Relaxed structures: Pm-3m Ni3Si(100) on Fm-3m SnTe(100)

8 cells of Ni3Si(100) on 5 of SnTe(100), with [01-1] along [01-3]; the film is strained by +2.5% and +2.5% in the plane and −2.4% along its normal. The learned potential PET-MAD placed the film on the substrate, for up to three pairs of terminations. DFT then relaxed up to 6 Å on each side of the interface, with the rest of the substrate held and the rest of the film rigid, and the same atoms of each slab alone.

The interface (96 Ni, 32 Si, 35 Sn and 35 Te atoms), relaxed in r2SCAN+rVV10:
198
Lattice="4.4811 8.9622 0 -8.9622 4.4811 0 0 0 46.08" pbc="T T F"
Te -2.251 2.232 6.547
Te -6.732 6.713 6.547
Te -2.25 6.714 6.547
Te 2.231 6.714 6.547
Te -2.251 11.195 6.547
Sn 0 0.02 6.651
Sn -4.481 4.501 6.651
Sn 0 4.501 6.651
Sn -4.481 8.982 6.651
Sn 0 8.982 6.651
Sn -2.249 2.244 9.569
Te -4.497 4.472 9.634
Te -0.016 4.472 9.634
Sn -6.73 6.725 9.569
Sn -2.249 6.725 9.569
Sn 2.232 6.725 9.569
Te -4.497 8.953 9.634
Te -0.016 8.953 9.634
Te 4.465 8.953 9.634
Sn -2.249 11.206 9.569
Sn 0 0 12.868
Te -2.24 2.24 12.868
Sn -4.481 4.481 12.868
Sn 0 4.481 12.868
Te -6.722 6.722 12.868
Te -2.24 6.722 12.868
Te 2.24 6.722 12.868
Sn -4.481 8.962 12.868
Sn 0 8.962 12.868
Te -2.24 11.203 12.868
Te 0 0 16.037
Sn -2.24 2.24 16.037
Te -4.481 4.481 16.037
Te 0 4.481 16.037
Sn -6.722 6.722 16.037
Sn -2.24 6.722 16.037
Sn 2.24 6.722 16.037
Te -4.481 8.962 16.037
Te 0 8.962 16.037
Sn -2.24 11.203 16.037
Sn 0 0 19.205
Te -2.24 2.24 19.205
Sn -4.481 4.481 19.205
Sn 0 4.481 19.205
Te -6.722 6.722 19.205
Te -2.24 6.722 19.205
Te 2.24 6.722 19.205
Sn -4.481 8.962 19.205
Sn 0 8.962 19.205
Te -2.24 11.203 19.205
Sn -2.176 2.256 22.274
Te -8.931 4.493 22.301
Te -4.449 4.492 22.271
Te 0.028 4.497 22.282
Sn -6.673 6.714 22.273
Sn -2.199 6.727 22.253
Sn 2.283 6.742 22.269
Te -4.446 8.967 22.288
Te 0.024 8.965 22.303
Sn -2.206 11.213 22.269
Te -1.922 2.357 25.529
Te -6.462 6.754 25.537
Te 2.475 6.875 25.521
Te -2.038 11.296 25.534
Sn -4.293 4.499 25.677
Sn 0.357 4.504 25.662
Sn -4.299 9.17 25.673
Sn 0.372 9.152 25.657
Sn -8.691 4.593 25.865
Te -1.974 6.833 26.022
Ni -0.442 1.79 27.777
Ni -2.644 2.985 27.835
Ni -1.25 5.148 27.775
Ni -7.013 5.312 27.773
Ni -3.652 6.124 27.786
Ni 1.89 6.158 27.84
Ni -5.817 7.513 27.832
Ni -0.275 7.549 27.773
Ni 3.075 8.367 27.765
Ni -2.674 8.524 27.785
Ni -1.29 10.692 27.841
Ni -3.497 11.878 27.763
Ni 0.87 3.927 28.029
Ni -4.872 4.003 28.043
Ni -4.802 9.737 28.04
Ni 0.939 9.677 28.022
Ni -8.687 4.592 29.417
Ni -1.958 6.836 29.446
Si -1.907 1.24 29.49
Si -6.516 3.47 29.488
Ni -0.922 3.475 29.507
Si -3.072 4.597 29.471
Si 0.273 5.724 29.468
Ni -5.329 5.799 29.509
Si -7.562 6.774 29.492
Si -4.204 7.945 29.472
Ni 1.395 7.887 29.505
Si -0.85 9.073 29.469
Ni -3.01 10.198 29.509
Si -5.332 11.383 29.486
Ni -4.207 2.351 29.588
Ni -6.449 9.074 29.587
Ni -0.285 1.788 31.161
Ni -2.532 2.914 31.209
Ni 0.809 4.028 31.171
Ni -4.775 4.062 31.166
Ni -7.014 5.155 31.163
Ni -1.414 5.166 31.171
Ni -3.634 6.287 31.168
Ni 1.958 6.271 31.206
Ni -5.889 7.404 31.213
Ni -0.293 7.387 31.17
Ni -2.514 8.508 31.168
Ni 3.082 8.518 31.162
Ni -4.741 9.645 31.17
Ni 0.843 9.612 31.175
Ni -1.4 10.761 31.21
Ni -3.648 11.884 31.164
Si -1.965 1.236 32.857
Ni -4.206 2.356 32.857
Si -6.446 3.476 32.857
Ni -0.845 3.476 32.857
Ni -8.687 4.596 32.857
Si -3.086 4.596 32.857
Ni -5.326 5.717 32.857
Si 0.275 5.717 32.857
Si -7.567 6.837 32.857
Ni -1.965 6.837 32.857
Si -4.206 7.957 32.857
Ni 1.395 7.957 32.857
Ni -6.446 9.077 32.857
Si -0.845 9.077 32.857
Ni -3.086 10.198 32.857
Si -5.326 11.318 32.857
Ni -0.285 1.796 34.545
Ni -2.525 2.916 34.545
Ni -4.766 4.036 34.545
Ni 0.835 4.036 34.545
Ni -7.007 5.156 34.545
Ni -1.405 5.156 34.545
Ni -3.646 6.277 34.545
Ni 1.956 6.277 34.545
Ni -5.886 7.397 34.545
Ni -0.285 7.397 34.545
Ni -2.525 8.517 34.545
Ni 3.076 8.517 34.545
Ni -4.766 9.638 34.545
Ni 0.835 9.637 34.545
Ni -1.405 10.758 34.545
Ni -3.646 11.878 34.545
Si -1.961 1.235 36.205
Ni -4.206 2.356 36.221
Si -6.442 3.476 36.205
Ni -0.846 3.476 36.221
Ni -8.688 4.597 36.221
Si -3.082 4.596 36.205
Ni -5.327 5.717 36.221
Si 0.279 5.716 36.205
Si -7.563 6.837 36.205
Ni -1.966 6.837 36.221
Si -4.202 7.957 36.205
Ni 1.395 7.957 36.221
Ni -6.447 9.078 36.221
Si -0.841 9.077 36.205
Ni -3.086 10.198 36.221
Si -5.322 11.318 36.205
Ni -0.28 1.798 37.91
Ni -2.523 2.915 37.908
Ni -4.761 4.038 37.91
Ni 0.838 4.036 37.908
Ni -7.004 5.156 37.908
Ni -1.4 5.159 37.91
Ni -3.643 6.276 37.908
Ni 1.96 6.279 37.91
Ni -5.881 7.399 37.91
Ni -0.282 7.397 37.908
Ni -2.521 8.52 37.91
Ni 3.079 8.517 37.908
Ni -4.763 9.637 37.908
Ni 0.84 9.64 37.91
Ni -1.403 10.757 37.908
Ni -3.641 11.88 37.91
Si -1.959 1.235 39.479
Si -6.44 3.476 39.479
Si -3.079 4.596 39.479
Si 0.281 5.716 39.479
Si -7.56 6.837 39.479
Si -4.2 7.957 39.479
Si -0.839 9.077 39.479
Si -5.32 11.318 39.479
Ni -4.202 2.357 39.607
Ni -0.841 3.477 39.607
Ni -8.683 4.597 39.607
Ni -5.322 5.718 39.607
Ni -1.961 6.838 39.607
Ni 1.4 7.958 39.607
Ni -6.442 9.078 39.607
Ni -3.081 10.198 39.607

The strained slab of Pm-3m Ni3Si(100) alone (96 Ni and 32 Si atoms), relaxed in r2SCAN+rVV10:
128
Lattice="4.4811 8.9622 0 -8.9622 4.4811 0 0 0 25.6" pbc="T T F"
Ni -0.277 1.802 6.958
Ni -2.518 2.922 6.957
Ni -4.759 4.042 6.957
Ni 0.842 4.042 6.959
Ni -6.999 5.162 6.959
Ni -1.397 5.163 6.959
Ni -3.638 6.282 6.958
Ni 1.962 6.283 6.958
Ni -5.879 7.403 6.959
Ni -0.278 7.404 6.958
Ni -2.519 8.524 6.959
Ni 3.083 8.523 6.958
Ni -4.759 9.643 6.958
Ni 0.843 9.644 6.959
Ni -1.398 10.763 6.959
Ni -3.638 11.884 6.959
Si -1.957 1.242 8.489
Si -6.439 3.482 8.49
Si -3.078 4.602 8.489
Si 0.283 5.723 8.49
Si -7.559 6.843 8.49
Si -4.199 7.963 8.489
Si -0.838 9.084 8.49
Si -5.319 11.324 8.489
Ni -4.199 2.363 8.558
Ni -0.839 3.482 8.558
Ni -8.681 4.603 8.558
Ni -5.319 5.722 8.558
Ni -1.959 6.843 8.558
Ni 1.402 7.963 8.558
Ni -6.44 9.084 8.558
Ni -3.08 10.204 8.558
Ni -0.28 1.801 10.213
Ni -2.519 2.923 10.213
Ni -4.761 4.042 10.214
Ni 0.842 4.04 10.213
Ni -7 5.164 10.212
Ni -1.397 5.163 10.213
Ni -3.639 6.281 10.213
Ni 1.96 6.282 10.213
Ni -5.878 7.404 10.212
Ni -0.279 7.405 10.213
Ni -2.52 8.523 10.213
Ni 3.083 8.521 10.213
Ni -4.76 9.645 10.213
Ni 0.843 9.644 10.212
Ni -1.398 10.762 10.212
Ni -3.637 11.885 10.213
Si -1.959 1.241 11.888
Ni -4.199 2.362 11.888
Si -6.44 3.482 11.888
Ni -0.838 3.482 11.888
Ni -8.68 4.602 11.888
Si -3.079 4.602 11.888
Ni -5.32 5.723 11.888
Si 0.282 5.723 11.888
Si -7.56 6.843 11.888
Ni -1.959 6.843 11.888
Si -4.199 7.963 11.888
Ni 1.402 7.963 11.888
Ni -6.44 9.083 11.888
Si -0.838 9.083 11.888
Ni -3.079 10.204 11.888
Si -5.32 11.324 11.888
Ni -0.278 1.802 13.575
Ni -2.519 2.922 13.575
Ni -4.759 4.042 13.575
Ni 0.842 4.042 13.575
Ni -7 5.162 13.575
Ni -1.399 5.162 13.575
Ni -3.639 6.283 13.575
Ni 1.962 6.283 13.575
Ni -5.88 7.403 13.575
Ni -0.278 7.403 13.575
Ni -2.519 8.523 13.575
Ni 3.082 8.523 13.575
Ni -4.759 9.643 13.575
Ni 0.842 9.643 13.575
Ni -1.399 10.764 13.575
Ni -3.639 11.884 13.575
Si -1.955 1.241 15.236
Si -6.436 3.482 15.236
Si -3.075 4.602 15.236
Si 0.286 5.722 15.236
Si -7.556 6.842 15.236
Si -4.195 7.963 15.236
Si -0.834 9.083 15.236
Si -5.315 11.323 15.236
Ni -4.2 2.362 15.252
Ni -0.839 3.482 15.252
Ni -8.681 4.603 15.252
Ni -5.32 5.723 15.252
Ni -1.959 6.843 15.252
Ni 1.401 7.963 15.252
Ni -6.44 9.084 15.252
Ni -3.08 10.204 15.252
Ni -0.274 1.804 16.94
Ni -2.516 2.921 16.939
Ni -4.755 4.044 16.94
Ni 0.845 4.042 16.939
Ni -6.997 5.162 16.939
Ni -1.394 5.165 16.94
Ni -3.636 6.282 16.939
Ni 1.967 6.285 16.94
Ni -5.875 7.405 16.94
Ni -0.276 7.402 16.939
Ni -2.514 8.525 16.94
Ni 3.085 8.523 16.939
Ni -4.757 9.643 16.939
Ni 0.847 9.646 16.94
Ni -1.396 10.763 16.939
Ni -3.634 11.886 16.94
Si -1.952 1.241 18.509
Si -6.433 3.482 18.509
Si -3.073 4.602 18.509
Si 0.288 5.722 18.509
Si -7.554 6.843 18.509
Si -4.193 7.963 18.509
Si -0.832 9.083 18.509
Si -5.313 11.324 18.509
Ni -4.195 2.362 18.637
Ni -0.834 3.483 18.637
Ni -8.676 4.603 18.637
Ni -5.315 5.723 18.637
Ni -1.954 6.844 18.637
Ni 1.406 7.964 18.637
Ni -6.435 9.084 18.637
Ni -3.075 10.204 18.637

The interface (96 Ni, 32 Si, 35 Sn and 35 Te atoms), relaxed in r2SCAN+rVV10:
198
Lattice="4.4811 8.9622 0 -8.9622 4.4811 0 0 0 48" pbc="T T F"
Te -2.251 2.232 7.397
Te -6.732 6.713 7.397
Te -2.25 6.714 7.397
Te 2.231 6.714 7.397
Te -2.251 11.195 7.397
Sn 0 0.02 7.501
Sn -4.481 4.501 7.501
Sn 0 4.501 7.501
Sn -4.481 8.982 7.501
Sn 0 8.982 7.501
Sn -2.249 2.244 10.419
Sn -6.73 6.725 10.419
Sn -2.249 6.725 10.419
Sn 2.232 6.725 10.419
Sn -2.249 11.206 10.419
Te -4.497 4.472 10.484
Te -0.016 4.472 10.484
Te -4.497 8.953 10.484
Te -0.016 8.953 10.484
Te 4.465 8.953 10.484
Sn 0 0 13.718
Te -2.24 2.24 13.718
Sn -4.481 4.481 13.718
Sn 0 4.481 13.718
Te -6.722 6.722 13.718
Te -2.24 6.722 13.718
Te 2.24 6.722 13.718
Sn -4.481 8.962 13.718
Sn 0 8.962 13.718
Te -2.24 11.203 13.718
Te 0 0 16.887
Sn -2.24 2.24 16.887
Te -4.481 4.481 16.887
Te 0 4.481 16.887
Sn -6.722 6.722 16.887
Sn -2.24 6.722 16.887
Sn 2.24 6.722 16.887
Te -4.481 8.962 16.887
Te 0 8.962 16.887
Sn -2.24 11.203 16.887
Sn 0 0 20.055
Te -2.24 2.24 20.055
Sn -4.481 4.481 20.055
Sn 0 4.481 20.055
Te -6.722 6.722 20.055
Te -2.24 6.722 20.055
Te 2.24 6.722 20.055
Sn -4.481 8.962 20.055
Sn 0 8.962 20.055
Te -2.24 11.203 20.055
Sn -2.235 2.232 23.143
Te -4.485 4.488 23.139
Sn -6.734 6.732 23.136
Sn -2.262 6.714 23.137
Sn 2.271 6.712 23.137
Sn -2.217 11.174 23.136
Te -4.474 13.424 23.14
Te 0 4.485 23.171
Te 0.004 8.946 23.17
Te -4.479 8.956 23.151
Sn -8.902 4.487 26.45
Sn -4.521 4.456 26.447
Te -6.813 6.707 26.382
Te -2.355 6.655 26.357
Te 2.373 6.769 26.354
Te -2.131 11.195 26.383
Te -2.231 2.232 26.633
Sn 0.063 4.588 26.57
Sn -0.038 8.837 26.57
Sn -4.471 8.951 26.674
Ni -3.545 7.372 28.714
Ni -5.396 10.531 28.714
Ni -2.781 3.63 28.859
Ni -7.324 6.22 28.854
Ni 2.809 9.791 28.858
Ni -1.615 11.678 28.854
Ni 0.514 4.982 29.028
Ni -0.49 8.437 29.027
Si -5.007 4.966 29.127
Si -1.552 6.149 29.131
Si 1.574 7.268 29.131
Si -6.26 8.401 29.15
Si -3.931 12.932 29.128
Si -0.506 2.832 29.222
Si -2.677 9.498 29.151
Si 0.531 10.587 29.222
Ni -3.315 5.578 30.531
Ni -5.541 6.709 30.532
Ni 3.339 7.84 30.531
Ni -4.469 8.95 30.528
Ni -3.397 11.19 30.533
Ni -6.709 4.468 30.598
Ni 0.02 1.11 30.686
Ni -4.477 3.346 30.685
Ni -1.143 4.458 30.72
Ni 2.234 5.6 30.73
Ni 0.012 6.709 30.741
Ni -2.209 7.818 30.73
Ni 1.167 8.959 30.719
Ni -2.228 2.228 30.809
Ni 1.154 3.33 30.755
Ni -1.129 10.088 30.756
Ni -7.215 6.116 32.342
Ni -3.948 7.255 32.311
Ni -4.99 10.643 32.311
Ni -1.722 11.783 32.343
Si -0.546 2.788 32.427
Ni -2.831 3.961 32.366
Si -5.023 5.039 32.366
Ni 0.565 5.02 32.378
Si -1.683 6.144 32.414
Si 1.707 7.273 32.413
Si -6.115 8.39 32.381
Ni -0.541 8.397 32.378
Si -2.823 9.509 32.381
Ni 2.855 9.456 32.366
Si 0.57 10.629 32.427
Si -3.915 12.86 32.366
Ni 0.012 1.107 34.047
Ni -2.228 2.228 34.047
Ni -4.469 3.348 34.047
Ni 1.132 3.348 34.047
Ni -6.709 4.468 34.047
Ni -1.108 4.468 34.047
Ni -3.349 5.589 34.047
Ni 2.253 5.588 34.047
Ni -5.589 6.709 34.047
Ni 0.012 6.709 34.047
Ni -2.228 7.829 34.047
Ni 3.373 7.829 34.047
Ni -4.469 8.949 34.047
Ni 1.132 8.949 34.047
Ni -1.108 10.07 34.047
Ni -3.349 11.19 34.047
Si -0.548 2.788 35.734
Ni -2.788 3.908 35.734
Si -5.029 5.028 35.734
Ni 0.572 5.028 35.734
Ni -7.27 6.149 35.734
Si -1.668 6.149 35.734
Ni -3.909 7.269 35.734
Si 1.693 7.269 35.734
Si -6.149 8.389 35.734
Ni -0.548 8.389 35.734
Si -2.788 9.509 35.734
Ni 2.813 9.509 35.734
Ni -5.029 10.63 35.734
Si 0.572 10.63 35.734
Ni -1.668 11.75 35.734
Si -3.909 12.87 35.734
Ni 0.011 1.107 37.404
Ni -2.23 2.228 37.404
Ni -4.47 3.348 37.404
Ni 1.13 3.348 37.404
Ni -6.711 4.468 37.404
Ni -1.109 4.468 37.404
Ni -3.351 5.589 37.404
Ni 2.252 5.588 37.404
Ni -5.59 6.708 37.404
Ni 0.01 6.709 37.404
Ni -2.229 7.829 37.404
Ni 3.371 7.829 37.404
Ni -4.471 8.949 37.404
Ni 1.132 8.949 37.404
Ni -1.11 10.07 37.404
Ni -3.349 11.19 37.404
Si -0.547 2.788 39.122
Ni -2.788 3.909 39.067
Si -5.028 5.029 39.122
Ni 0.572 5.029 39.067
Ni -7.269 6.15 39.067
Si -1.667 6.149 39.122
Ni -3.909 7.27 39.067
Si 1.694 7.269 39.122
Si -6.148 8.39 39.122
Ni -0.548 8.39 39.067
Si -2.787 9.51 39.122
Ni 2.813 9.51 39.067
Ni -5.029 10.631 39.067
Si 0.574 10.63 39.122
Ni -1.668 11.751 39.067
Si -3.907 12.871 39.122
Ni 0.014 1.106 40.656
Ni -2.228 2.229 40.656
Ni -4.467 3.346 40.656
Ni 1.133 3.349 40.656
Ni -6.709 4.469 40.656
Ni -1.107 4.467 40.656
Ni -3.348 5.589 40.656
Ni 2.254 5.587 40.656
Ni -5.588 6.707 40.656
Ni 0.012 6.71 40.656
Ni -2.227 7.828 40.656
Ni 3.373 7.83 40.656
Ni 1.134 8.948 40.656
Ni -4.469 8.95 40.656
Ni -1.108 10.07 40.656
Ni -3.347 11.188 40.656

The strained slab of Pm-3m Ni3Si(100) alone (96 Ni and 32 Si atoms), relaxed in r2SCAN+rVV10:
128
Lattice="4.4811 8.9622 0 -8.9622 4.4811 0 0 0 25.6" pbc="T T F"
Ni -2.789 3.906 6.92
Ni 0.571 5.026 6.92
Ni -7.27 6.146 6.92
Ni -3.91 7.266 6.92
Ni -0.549 8.387 6.92
Ni 2.812 9.507 6.92
Ni -5.03 10.627 6.92
Ni -1.669 11.748 6.92
Si -0.549 2.785 7.108
Si -5.03 5.026 7.108
Si -1.669 6.146 7.108
Si 1.692 7.266 7.108
Si -6.15 8.387 7.108
Si -2.789 9.507 7.108
Si 0.571 10.627 7.108
Si -3.91 12.868 7.108
Ni 0.011 1.105 8.645
Ni -2.229 2.225 8.645
Ni -4.47 3.345 8.645
Ni 1.132 3.345 8.645
Ni -6.71 4.466 8.645
Ni -1.109 4.466 8.645
Ni -3.349 5.586 8.645
Ni 2.252 5.586 8.645
Ni -5.59 6.706 8.645
Ni 0.011 6.706 8.645
Ni -2.229 7.827 8.645
Ni 3.372 7.827 8.645
Ni -4.47 8.947 8.645
Ni 1.132 8.947 8.645
Ni -1.109 10.067 8.645
Ni -3.349 11.187 8.645
Ni -2.789 3.906 10.324
Ni 0.571 5.026 10.324
Ni -7.27 6.146 10.324
Ni -3.91 7.266 10.324
Ni -0.549 8.387 10.324
Ni 2.812 9.507 10.324
Ni -5.03 10.627 10.324
Ni -1.669 11.748 10.324
Si -0.549 2.785 10.387
Si -5.03 5.026 10.387
Si -1.669 6.146 10.387
Si 1.692 7.266 10.387
Si -6.15 8.387 10.387
Si -2.789 9.507 10.387
Si 0.572 10.627 10.387
Si -3.909 12.868 10.387
Ni 0.011 1.105 12.026
Ni -2.229 2.225 12.026
Ni -4.47 3.345 12.026
Ni 1.131 3.346 12.026
Ni -6.71 4.466 12.026
Ni -1.109 4.466 12.026
Ni -3.35 5.586 12.026
Ni 2.252 5.586 12.026
Ni -5.59 6.706 12.026
Ni 0.011 6.706 12.026
Ni -2.229 7.827 12.026
Ni 3.372 7.827 12.026
Ni -4.47 8.947 12.026
Ni 1.131 8.947 12.026
Ni -1.109 10.067 12.026
Ni -3.35 11.187 12.026
Si -0.549 2.785 13.713
Ni -2.789 3.906 13.713
Si -5.03 5.026 13.713
Ni 0.571 5.026 13.713
Ni -7.27 6.146 13.713
Si -1.669 6.146 13.713
Ni -3.91 7.266 13.713
Si 1.692 7.266 13.713
Si -6.15 8.387 13.713
Ni -0.549 8.387 13.713
Si -2.789 9.507 13.713
Ni 2.812 9.507 13.713
Ni -5.03 10.627 13.713
Si 0.571 10.627 13.713
Ni -1.669 11.748 13.713
Si -3.91 12.868 13.713
Ni 0.011 1.105 15.383
Ni -2.231 2.225 15.383
Ni -4.471 3.345 15.383
Ni 1.13 3.346 15.383
Ni -6.712 4.466 15.383
Ni -1.11 4.465 15.383
Ni -3.351 5.586 15.383
Ni 2.251 5.586 15.383
Ni -5.591 6.706 15.383
Ni 0.009 6.706 15.383
Ni -2.23 7.826 15.383
Ni 3.37 7.827 15.383
Ni -4.472 8.947 15.383
Ni 1.131 8.947 15.383
Ni -1.111 10.067 15.383
Ni -3.35 11.187 15.383
Ni -2.789 3.907 17.046
Ni 0.571 5.027 17.046
Ni -7.27 6.147 17.046
Ni -3.91 7.267 17.046
Ni -0.549 8.388 17.046
Ni 2.812 9.508 17.046
Ni -5.03 10.628 17.046
Ni -1.669 11.748 17.046
Si -0.547 2.786 17.101
Si -5.029 5.026 17.101
Si -1.668 6.147 17.101
Si 1.693 7.267 17.101
Si -6.149 8.387 17.101
Si -2.788 9.508 17.101
Si 0.573 10.628 17.101
Si -3.908 12.868 17.101
Ni 0.013 1.103 18.635
Ni -2.229 2.226 18.635
Ni -4.468 3.344 18.635
Ni 1.132 3.346 18.635
Ni -6.71 4.467 18.635
Ni -1.108 4.464 18.635
Ni -3.349 5.587 18.635
Ni 2.253 5.585 18.635
Ni -5.589 6.705 18.635
Ni 0.012 6.707 18.635
Ni -2.228 7.825 18.635
Ni 3.372 7.827 18.635
Ni -4.469 8.948 18.635
Ni 1.133 8.945 18.635
Ni -1.109 10.068 18.635
Ni -3.348 11.186 18.635
